Relaxed surfaces of MgGeN2 (I-42d)

Miller indices refer to the conventional cell with roughly a = 4.7 Å, c = 8.5 Å. A slab's termination, or an adsorbate's site, needn't be the most stable one. Unless it was free, the lattice is the bulk crystal's, which may come from another functional.

A (110) slab (8 Ge, 8 Mg and 16 N atoms), relaxed in r2SCAN+rVV10:
32
Lattice="5.397 0 0 -1.3469 5.2263 0 0 0 26.1455" pbc="T T F"
N 2.257 4.63 7.136
Mg 1.987 2.658 7.317
N 0.143 1.828 7.444
Ge 5.158 0.067 7.537
N -0.54 4.453 8.806
Mg 2.683 0.007 8.89
Ge -0.654 2.601 8.936
N 2.969 2.052 9.059
N 0.267 2.06 10.478
Ge 2.045 2.614 10.587
Mg -1.326 5.224 10.617
N 2.133 4.476 10.703
N 2.814 1.86 12.112
Ge 2.725 0 12.236
Mg -0.651 2.612 12.254
N -0.398 4.672 12.383
N 2.3 4.672 13.762
Ge 0.026 0 13.91
Mg 2.048 2.612 13.891
N 0.116 1.86 14.033
N -0.566 4.476 15.443
Mg 1.373 5.224 15.529
Ge -0.653 2.614 15.559
N 2.965 2.06 15.667
N 0.271 2.052 17.086
Ge 2.044 2.601 17.209
Mg 5.382 0.007 17.256
N 2.159 4.453 17.339
Ge 2.459 0.067 18.609
N 2.841 1.828 18.702
Mg 4.686 2.658 18.828
N -0.441 4.63 19.009

A (102) slab (14 Ge, 14 Mg and 28 N atoms), relaxed in r2SCAN+rVV10:
56
Lattice="4.6753 0 0 0 12.6582 0 0 0 24.0167" pbc="T T F"
N 3.598 1.65 7.137
N 3.338 11.006 7.24
N 3.743 4.678 7.272
Mg 4.546 9.456 7.315
Mg 4.545 12.557 7.297
N 3.541 7.706 7.4
Ge 4.499 3.051 7.551
Ge 4.508 6.239 7.603
N 1.23 6.286 8.746
Mg 2.357 1.376 8.771
Ge 2.34 7.804 8.823
N 1.335 9.333 8.793
Ge 2.39 10.927 8.757
N 1.062 3.022 8.913
Mg 2.349 4.575 8.851
N 1.175 12.361 8.937
N 3.49 10.922 10.326
N 3.698 1.292 10.423
N 3.344 7.619 10.404
Mg 0.008 9.242 10.4
Ge 0.011 12.348 10.412
Ge 0.027 2.843 10.489
Mg 0.024 6.045 10.495
N 3.546 4.321 10.567
N 1.194 2.863 11.931
Mg 2.352 1.119 12.002
Ge 2.371 4.298 12.024
N 1.398 5.895 12.008
Ge 2.371 7.493 11.993
Mg 2.352 10.671 12.015
N 0.987 12.224 12.008
N 1.194 8.928 12.085
N 3.546 7.47 13.449
Mg 0.024 5.746 13.522
Ge 0.027 8.948 13.528
Mg 0.008 2.549 13.616
N 3.344 4.172 13.612
N 3.698 10.499 13.594
Ge 0.011 12.101 13.605
N 3.49 0.869 13.691
N 1.062 8.768 15.103
N 1.175 12.087 15.079
N 1.335 2.458 15.223
Ge 2.34 3.987 15.194
Mg 2.349 7.216 15.165
Mg 2.357 10.415 15.246
Ge 2.39 0.863 15.26
N 1.23 5.505 15.271
Ge 4.508 5.552 16.414
Ge 4.499 8.74 16.466
N 3.541 4.084 16.617
Mg 4.546 2.335 16.701
N 3.743 7.113 16.745
Mg 4.545 11.892 16.72
N 3.338 0.784 16.777
N 3.598 10.141 16.879

A (001) slab (6 Ge, 6 Mg and 12 N atoms), relaxed in r2SCAN+rVV10 with the first 8 atoms held:
24
Lattice="4.6753 0 0 0 4.6753 0 0 0 26.0514" pbc="T T F"
N 3.507 0.989 11.426
N 1.169 3.687 11.426
Ge 0 0 12.492
Mg 2.338 2.338 12.492
N 0.989 1.169 13.559
N 3.687 3.507 13.559
Mg 2.338 0 14.625
Ge 0 2.338 14.625
N 4.413 1.828 6.584
N 0.262 2.847 6.584
Mg 0 0 8.097
Ge 2.338 2.338 8.196
N 1.305 1.123 9.265
N 3.371 3.552 9.265
Ge 2.338 0 10.356
Mg 0 2.338 10.353
N 3.506 1.342 15.689
N 1.169 3.334 15.689
Mg 0 0 16.774
Ge 2.338 2.338 16.756
N 1.345 1.18 17.845
N 3.33 3.495 17.845
Mg 0 2.338 18.892
Ge 2.338 0 19.036

A (001) slab (6 Ge, 6 Mg and 12 N atoms), relaxed in r2SCAN+rVV10 with the first 8 atoms held:
24
Lattice="4.6753 0 0 0 4.6753 0 0 0 26.0514" pbc="T T F"
N 3.507 0.989 11.426
N 1.169 3.687 11.426
Ge 0 0 12.492
Mg 2.338 2.338 12.492
N 0.989 1.169 13.559
N 3.687 3.507 13.559
Mg 2.338 0 14.625
Ge 0 2.338 14.625
N 4.463 1.834 4.473
N 0.212 2.842 4.473
Ge 2.338 2.338 8.084
Mg 0 0 8.232
N 1.345 1.159 9.271
N 3.331 3.516 9.271
Mg 0 2.338 10.348
Ge 2.338 0 10.359
N 3.506 1.342 15.692
N 1.169 3.334 15.692
Mg 0 0 16.773
Ge 2.338 2.338 16.756
N 1.345 1.18 17.847
N 3.33 3.495 17.847
Mg 0 2.338 18.887
Ge 2.338 0 19.034

A (116) slab (16 Ge, 16 Mg and 32 N atoms), relaxed in r2SCAN+rVV10 with the first 26 atoms held:
64
Lattice="6.6119 0 0 0 10.7964 0 0 0 23.8408" pbc="T T F"
N 3.433 3.742 10.049
N 4.832 9.141 10.049
N 6.485 3.509 10.149
N 1.78 8.907 10.149
Mg 1.653 4.047 11.079
Ge 4.959 4.047 11.079
Mg 0 9.445 11.079
Ge 3.306 9.445 11.079
N 0.127 0.706 11.355
N 1.526 6.104 11.355
N 3.179 0.472 11.456
N 5.086 5.87 11.456
Ge 1.653 1.01 12.385
Mg 4.959 1.01 12.385
Ge 0 6.408 12.385
Mg 3.306 6.408 12.385
N 4.832 3.067 12.661
N 3.433 8.465 12.661
N 1.78 2.833 12.762
N 6.485 8.231 12.762
Mg 0 3.371 13.691
Ge 3.306 3.371 13.691
Mg 1.653 8.769 13.691
Ge 4.959 8.769 13.691
N 1.526 0.03 13.968
N 0.127 5.428 13.968
Ge 1.197 2.45 7.217
Mg 5.087 2.375 7.16
Ge 0.456 7.848 7.217
Mg 3.178 7.773 7.16
N 4.821 4.311 7.415
N 3.444 9.709 7.415
N 1.8 4.098 7.52
N 6.465 9.496 7.52
Mg 6.578 4.788 8.298
Mg 1.687 10.186 8.298
Ge 3.34 4.65 8.379
Ge 4.925 10.048 8.379
N 5.078 1.113 8.786
N 1.526 1.385 8.764
N 3.187 6.511 8.786
N 0.127 6.783 8.764
Mg 3.309 1.696 9.723
Mg 4.956 7.095 9.723
Ge 6.591 1.679 9.759
Ge 1.674 7.077 9.759
N 3.177 5.193 14.188
N 5.087 10.592 14.188
Ge 0.049 0.376 14.986
Mg 3.299 0.431 15.03
Ge 1.604 5.774 14.986
Mg 4.966 5.829 15.03
N 3.509 2.496 15.386
N 4.756 7.894 15.386
N 6.564 2.126 15.454
N 1.701 7.524 15.454
Mg 1.707 2.736 16.286
Mg 6.558 8.134 16.286
N 0.727 4.551 16.447
N 6.096 4.635 16.426
N 0.926 9.949 16.447
N 2.169 10.033 16.426
Ge 5.072 2.592 16.623
Ge 3.193 7.99 16.623
